Tetragonal SrGaInS4 from first principles

SrGaInS4 was derived from SrGaAlSe4 (P4/nbm; itself a constructed crystal) by replacing Se by S, then replacing Al by In.

The DFT code relaxed the cell in r2SCAN, with the DFT code's soft PAW datasets, plane waves to 500 eV, Gaussian smearing of 0.02 eV. A copy was also relaxed with the hybrid HSE06 and PBEsol.

Computing times, on virtual CPUs of a shared AMD EPYC server
Method | k-points | One run
r2SCAN | 4×4×5 | 81 s on 1 CPU
PBEsol | 4×4×5 | 43 s on 1 CPU
r2SCAN+D3(BJ)-ATM+SOC | 4×4×5 | 62 s on 2 CPUs
r2SCAN0 | 2×2×3 | 99 s on 1 CPU
HSE06 | 2×2×3 | 67 s on 1 CPU
One run is the wall time to compute the 14-atom cell from scratch, at fixed geometry with those k-points, plus any analysis of its bands, orbitals and charges, which differs between methods. Semilocal runs correct the energies, forces and stresses of r2SCAN0 and HSE06 for a coarse k-mesh, and a single run's time leaves them out.

The formation energy's elemental references include the S8 molecule. The HSE06 k-mesh is coarse, which can put its gap about 0.05 eV off.

The crystal is tetragonal (P4/nbm). Its primitive cell in extended XYZ format, in Å:
14
Lattice="7.4881 0 0 0 7.4881 0 0 0 6.2064" pbc="T T T"
In 3.744 0 0
In 0 3.744 0
Ga 3.744 0 3.103
Ga 0 3.744 3.103
S 6.206 5.026 1.641
S 5.026 6.206 4.565
S 2.462 6.206 1.641
S 1.282 5.026 4.565
S 1.282 2.462 1.641
S 2.462 1.282 4.565
S 5.026 1.282 1.641
S 6.206 2.462 4.565
Sr 0 0 0
Sr 3.744 3.744 0

Band gap (eV): r2SCAN gives 2.76, HSE06 gives 3.38, PBEsol gives 2.17
Formation energy (eV/atom): r2SCAN gives −1.277, HSE06 gives −1.187, PBEsol gives −1.086
Volume per atom (Å³): r2SCAN gives 24.86, HSE06 gives 24.96, PBEsol gives 23.80
Mean static permittivity: r2SCAN gives 11.0, PBEsol gives 11.8
Bulk modulus (GPa): HSE06 gives 33, PBEsol gives 36

In r2SCAN the gap is indirect; the valence edge is mainly S p; the conduction edge is mainly Ga s and S p. r2SCAN0 typically makes a semiconductor's gap 0.7 eV too wide. The hybrid r2SCAN0 in a DFT program disagrees on the band gap, giving 4.43 eV.

At 0 K, r2SCAN finds no imaginary vibration at the zone centre.